Relaxed structures: Cd2SPo

In Cd2SPo, a fraction x of the S atoms was replaced by Se. Every composition used one cell of 8 atoms with 2 of these sites, and the atoms and the lattice relaxed.

Cd2SPo (I-42d), relaxed in rVV10 (VASP):
{"group": "I-42d", "cell": {"a": 6.401, "c": 12.629}, "sites": [["Cd", "8d", 0.2035, 0.75, 0.625], ["Po", "4a", 0, 0, 0], ["S", "4b", 0, 0, 0.5]]}

Cd2SPo (I-42d), relaxed in vdW-DF2 (VASP):
{"group": "I-42d", "cell": {"a": 6.562, "c": 12.956}, "sites": [["Cd", "8d", 0.2052, 0.75, 0.625], ["Po", "4a", 0, 0, 0], ["S", "4b", 0, 0, 0.5]]}

Cd2SPo (I-42d), relaxed in rSCAN (VASP):
{"group": "I-42d", "cell": {"a": 6.323, "c": 12.525}, "sites": [["Cd", "8d", 0.2037, 0.75, 0.625], ["Po", "4a", 0, 0, 0], ["S", "4b", 0, 0, 0.5]]}

Cd2SPo (I-42d), relaxed in LDA (SIESTA):
{"group": "I-42d", "cell": {"a": 6.171, "c": 12.151}, "sites": [["Cd", "8d", 0.2007, 0.75, 0.625], ["Po", "4a", 0, 0, 0], ["S", "4b", 0, 0, 0.5]]}

Cd4SeSPo2 (I-4), relaxed in rVV10 (VASP):
{"group": "I-4", "cell": {"a": 6.468, "c": 12.802}, "sites": [["Cd", "8g", 0.2113, 0.7578, 0.6219], ["Po", "2a", 0, 0, 0], ["Po", "2c", 0, 0.5, 0.25], ["S", "2b", 0, 0, 0.5], ["Se", "2d", 0, 0.5, 0.75]]}

Cd4SeSPo2 (I-4), relaxed in vdW-DF2 (VASP):
{"group": "I-4", "cell": {"a": 6.633, "c": 13.136}, "sites": [["Cd", "8g", 0.2126, 0.7577, 0.622], ["Po", "2a", 0, 0, 0], ["Po", "2c", 0, 0.5, 0.25], ["S", "2b", 0, 0, 0.5], ["Se", "2d", 0, 0.5, 0.75]]}

Cd4SeSPo2 (I-4), relaxed in rSCAN (VASP):
{"group": "I-4", "cell": {"a": 6.388, "c": 12.684}, "sites": [["Cd", "8g", 0.2111, 0.7574, 0.6221], ["Po", "2a", 0, 0, 0], ["Po", "2c", 0, 0.5, 0.25], ["S", "2b", 0, 0, 0.5], ["Se", "2d", 0, 0.5, 0.75]]}

Cd4SeSPo2 (I-4), relaxed in LDA (SIESTA):
{"group": "I-4", "cell": {"a": 6.228, "c": 12.332}, "sites": [["Cd", "8g", 0.2088, 0.758, 0.6217], ["Po", "2a", 0, 0, 0], ["Po", "2c", 0, 0.5, 0.25], ["S", "2b", 0, 0, 0.5], ["Se", "2d", 0, 0.5, 0.75]]}

Cd2SePo (I-42d), relaxed in rVV10 (VASP):
{"group": "I-42d", "cell": {"a": 6.535, "c": 12.977}, "sites": [["Cd", "8d", 0.219, 0.75, 0.625], ["Po", "4a", 0, 0, 0], ["Se", "4b", 0, 0, 0.5]]}

Cd2SePo (I-42d), relaxed in vdW-DF2 (VASP):
{"group": "I-42d", "cell": {"a": 6.703, "c": 13.323}, "sites": [["Cd", "8d", 0.2201, 0.75, 0.625], ["Po", "4a", 0, 0, 0], ["Se", "4b", 0, 0, 0.5]]}
